Relaxed structures from a DFT study of interstitial F in amorphous InGaZnO4 of low density (4.75 g/cm³)

They can include metastable forms and reference structures, such as a clean host or a free molecule. Learned potentials proposed many of the starting structures, and made any amorphous part.

A periodic cell (FGa24In24O96Zn24, charge -1), relaxed in r2SCAN:
169
Lattice="13.7357 0 0 0 13.7357 0 0 0 13.7357" pbc="T T T"
O 4.714 5.031 0.031
O 12.253 10.115 0.032
Ga 9.745 1.875 0.113
O 13.143 3.216 0.078
Ga 9.34 5.096 0.132
O 9.199 9.668 0.212
Ga 13.146 11.716 0.221
O 7.909 1.279 0.258
O 6.599 7.538 0.261
O 9.114 12.479 0.291
Ga 6.319 5.749 0.506
Zn 2.673 9.404 0.484
O 10.25 3.574 0.714
Zn 5.134 8.493 0.83
O 6.391 11.958 0.825
O 11.991 12.939 0.926
Zn 8.296 8.144 0.999
O 1.876 5.443 1.095
O 1.033 11.632 1.058
In 4.325 1.962 1.228
In 1.446 3.307 1.289
Ga 12.029 3.878 1.441
O 9.199 6.465 1.351
O 0.966 8.885 1.402
O 4.032 13.566 1.48
O 0.635 0.983 1.601
In 8.296 11.054 1.579
O 11.771 5.701 1.683
In 0.153 6.396 1.688
Zn 2.07 13.294 1.655
O 9.926 1.06 1.945
O 4.119 9.621 1.903
Zn 7.89 0.969 2.242
O 6.539 5.55 2.338
Ga 10.764 13.243 2.305
O 0.044 4.231 2.478
O 7.708 9.312 2.531
O 2.857 2.647 2.648
Zn 5.441 12.447 2.603
O 5.52 2.719 2.726
O 8.245 2.863 2.669
Ga 10.356 6.179 2.764
In 0.909 10.544 2.902
O 9.8 11.783 2.897
O 11.631 2.923 3.004
Ga 6.837 3.894 3.065
O 6.896 13.524 3.301
Zn 0.086 0.223 3.449
Ga 9.865 2.897 3.472
O 1.545 12.647 3.546
O 13.643 7.062 3.57
O 12.699 10.223 3.56
Ga 3.983 9.709 3.733
Zn 4.006 3.613 3.83
O 10.493 7.672 3.798
O 11.964 13.224 3.753
O 9.758 4.829 3.935
In 5.855 6.741 3.933
Zn 12.321 8.405 3.882
Zn 8.698 8.723 4.022
O 4.481 11.488 3.968
O 4.23 5.479 4.168
In 13.22 3.422 4.255
O 2.2 9.841 4.346
In 11.105 11.204 4.409
O 7.752 7.099 4.643
O 4.6 8.222 4.622
O 9.938 1.792 4.928
O 7.001 4.42 4.899
Zn 6.333 0.413 4.964
O 13.415 1.502 4.954
In 3.026 12.54 5.136
Zn 11.54 0.759 5.175
Ga 8.537 5.503 5.193
Ga 0.069 6.623 5.355
Zn 3.407 6.6 5.429
O 9.754 9.707 5.381
O 4.624 2.861 5.565
O 13.644 4.799 5.651
O 4.687 0.003 5.78
O 1.684 7.326 5.869
O 12.525 7.852 5.881
O 7.22 1.578 6.231
Ga 6.339 3.217 6.204
In 10.53 7.895 6.219
O 2.168 0.535 6.272
Zn 1.847 9.521 6.26
O 10.992 11.954 6.275
Ga 3.763 1.457 6.441
O 9.468 6.2 6.628
Zn 0.352 0.947 6.748
O 2.44 11.357 6.737
F 8.671 3.796 6.783
In 9.212 1.73 6.868
O 11.19 0.812 7.138
Zn 9.979 10.633 7.245
O 3.594 5.984 7.341
Zn 13.257 4.132 7.47
O 13.473 12.921 7.474
O 11.354 3.671 7.63
Ga 11.672 12.852 7.776
O 6.152 3.976 7.859
In 1.868 6.924 7.989
O 10.108 8.912 8.048
O 1.473 8.973 8.048
O 3.607 2.308 8.055
O 0.059 2.331 8.17
In 9.879 4.954 8.24
O 0.053 5.834 8.185
In 1.53 12.254 8.312
In 4.119 4.349 8.452
O 10.361 11.865 8.756
O 9.449 1.729 8.955
In 11.658 2.032 8.951
In 1.937 2.132 9.262
O 2.24 4.213 9.518
O 10.987 6.254 9.465
Ga 6.824 3.766 9.589
O 1.494 0.134 9.676
O 8.515 4.474 9.747
Ga 12.83 6.216 9.679
In 10.865 8.35 9.808
O 11.838 0.008 9.857
O 12.912 8.061 10.014
O 1.422 11.115 10.041
O 1.982 7.149 10.097
In 1.023 9.05 10.111
O 6.8 2.008 10.305
O 5.248 4.416 10.328
Ga 10.352 12.65 10.385
Ga 8.578 1.507 10.538
O 11.592 3.231 10.624
Zn 13.575 0.026 10.706
Ga 1.65 5.476 10.736
O 3.46 1.955 10.959
Zn 9.944 4.107 11.129
O 13.575 5.255 11.09
O 8.857 13.5 11.133
Zn 5.27 1.158 11.236
O 0.463 1.677 11.816
Zn 13.009 3.508 11.844
O 10.703 8.449 11.826
O 10.775 11.503 11.784
O 8.968 2.591 12.023
In 4.21 3.773 12.044
In 1.757 11.591 12.035
O 5.75 13.199 11.99
Ga 2.265 1.311 12.233
O 2.636 5.105 12.183
O 0.913 9.599 12.202
O 10.28 5.531 12.379
O 13.617 12.743 12.461
Zn 11.563 6.834 12.644
O 2.693 13.361 12.721
Ga 10.581 9.968 12.836
O 11.148 1.07 12.943
O 5.384 2.277 13.031
Zn 7.208 2.848 13
O 3.413 10.733 12.992
In 7.532 13.177 12.98
Zn 10.683 12.956 13.077
O 7.591 4.665 13.486
In 4.518 12.362 13.476
O 2.732 2.511 13.572
O 13.148 7.181 13.554
O 3.565 7.782 13.628
Ga 13.686 8.901 13.574
In 13.111 1.006 13.66
Ga 3.141 6.064 13.693

A periodic cell (FGa24In24O96Zn24, charge -1), relaxed in HSE06:
169
Lattice="13.7357 0 0 0 13.7357 0 0 0 13.7357" pbc="T T T"
O 4.711 5.046 0.015
O 12.259 10.124 0.01
Ga 9.744 1.859 0.134
O 13.132 3.203 0.089
Ga 9.336 5.084 0.135
O 6.6 7.531 0.234
O 9.207 9.666 0.176
Ga 13.161 11.715 0.22
O 7.908 1.271 0.269
O 9.11 12.463 0.268
Ga 6.313 5.751 0.509
Zn 2.673 9.405 0.513
O 10.245 3.564 0.712
Zn 5.121 8.489 0.773
O 6.395 11.966 0.826
O 11.994 12.926 0.917
Zn 8.295 8.144 0.968
O 1.844 5.436 1.062
O 1.025 11.639 1.091
In 4.316 1.969 1.208
In 1.444 3.3 1.28
O 9.214 6.468 1.336
Ga 12.014 3.859 1.447
O 0.958 8.918 1.409
In 8.314 11.04 1.548
O 4.026 13.579 1.453
O 0.622 0.972 1.604
O 11.768 5.677 1.709
In 0.131 6.366 1.689
Zn 2.069 13.292 1.692
O 9.922 1.031 1.936
O 4.131 9.582 1.915
Zn 7.907 0.977 2.273
O 6.533 5.579 2.347
Ga 10.769 13.227 2.294
O 0.046 4.202 2.474
O 7.735 9.317 2.506
O 2.863 2.656 2.624
O 5.522 2.783 2.649
Zn 5.448 12.466 2.601
O 8.258 2.874 2.7
Ga 10.35 6.193 2.762
In 0.896 10.548 2.923
O 9.806 11.767 2.882
O 11.605 2.953 3.031
Ga 6.848 3.917 3.058
O 6.87 13.56 3.333
Zn 0.079 0.21 3.462
Ga 9.853 2.958 3.538
O 13.641 7.056 3.558
O 12.698 10.222 3.594
O 1.544 12.64 3.569
Ga 3.978 9.712 3.734
Zn 4.022 3.61 3.813
O 10.479 7.684 3.789
O 11.947 13.22 3.752
In 5.838 6.744 3.946
Zn 12.316 8.396 3.888
O 9.737 4.87 3.952
Zn 8.679 8.727 4.027
O 4.461 11.498 3.957
In 13.225 3.412 4.247
O 4.239 5.474 4.201
O 2.197 9.843 4.351
In 11.093 11.203 4.406
O 4.6 8.229 4.629
O 7.717 7.115 4.669
O 13.398 1.504 4.949
O 7.013 4.413 4.902
Zn 6.336 0.372 5.034
O 9.933 1.825 4.96
Zn 11.525 0.772 5.166
Ga 8.515 5.532 5.212
In 3.031 12.543 5.154
Ga 0.064 6.61 5.342
O 9.744 9.707 5.388
O 4.674 2.795 5.516
Zn 3.412 6.607 5.454
O 13.621 4.79 5.636
O 1.67 7.303 5.876
O 12.502 7.815 5.872
O 4.697 13.69 5.865
O 2.173 0.577 6.185
Ga 6.354 3.203 6.202
In 10.521 7.908 6.224
O 7.24 1.569 6.266
Zn 1.855 9.539 6.272
O 11.006 11.936 6.27
Ga 3.774 1.449 6.429
O 9.461 6.217 6.64
Zn 0.368 0.94 6.74
F 8.678 3.8 6.798
O 2.428 11.385 6.755
In 9.218 1.732 6.894
O 11.189 0.811 7.138
Zn 9.957 10.645 7.25
O 3.595 5.999 7.369
Zn 13.255 4.13 7.463
O 13.479 12.915 7.481
O 11.353 3.678 7.661
O 6.139 3.969 7.849
Ga 11.675 12.853 7.759
O 3.59 2.337 8.017
In 1.863 6.93 7.988
O 10.124 8.92 8.051
O 1.49 8.971 8.058
O 0.067 2.327 8.165
In 9.885 4.968 8.242
O 0.073 5.82 8.196
In 1.512 12.235 8.339
In 4.123 4.361 8.457
O 10.354 11.891 8.741
O 9.46 1.718 8.964
In 11.66 2.03 8.956
In 1.948 2.134 9.24
O 2.253 4.202 9.518
O 11.005 6.259 9.456
Ga 6.829 3.767 9.571
O 1.494 0.144 9.651
O 8.521 4.471 9.732
Ga 12.846 6.217 9.677
In 10.883 8.341 9.792
O 11.845 0.014 9.857
O 12.922 8.063 9.994
O 1.976 7.142 10.092
In 1.033 9.04 10.119
O 1.438 11.099 10.052
O 6.803 2.009 10.279
O 5.258 4.418 10.317
Ga 10.353 12.663 10.371
Ga 8.573 1.503 10.537
O 11.592 3.216 10.629
Zn 13.583 0.026 10.714
Ga 1.657 5.466 10.725
O 3.458 1.965 10.948
Zn 9.942 4.092 11.136
O 13.587 5.25 11.083
O 8.86 13.502 11.13
Zn 5.272 1.157 11.218
O 0.465 1.66 11.836
Zn 13.007 3.505 11.849
O 10.709 8.465 11.798
O 10.781 11.515 11.765
O 8.956 2.58 12.024
In 4.221 3.78 12.026
In 1.776 11.573 12.038
O 5.767 13.204 11.993
Ga 2.273 1.304 12.219
O 2.65 5.099 12.166
O 0.918 9.589 12.206
O 10.275 5.523 12.387
O 13.649 12.729 12.466
O 2.731 13.349 12.647
Zn 11.529 6.859 12.657
Ga 10.59 9.981 12.809
O 11.153 1.069 12.964
O 5.374 2.289 13.012
Zn 7.208 2.84 13.018
O 3.419 10.743 13.02
In 7.535 13.182 12.985
Zn 10.685 12.954 13.073
O 7.586 4.654 13.518
In 4.525 12.374 13.462
O 2.719 2.493 13.569
O 13.111 7.197 13.592
O 3.537 7.777 13.619
Ga 13.688 8.903 13.584
In 13.114 1.001 13.664
Ga 3.13 6.057 13.68
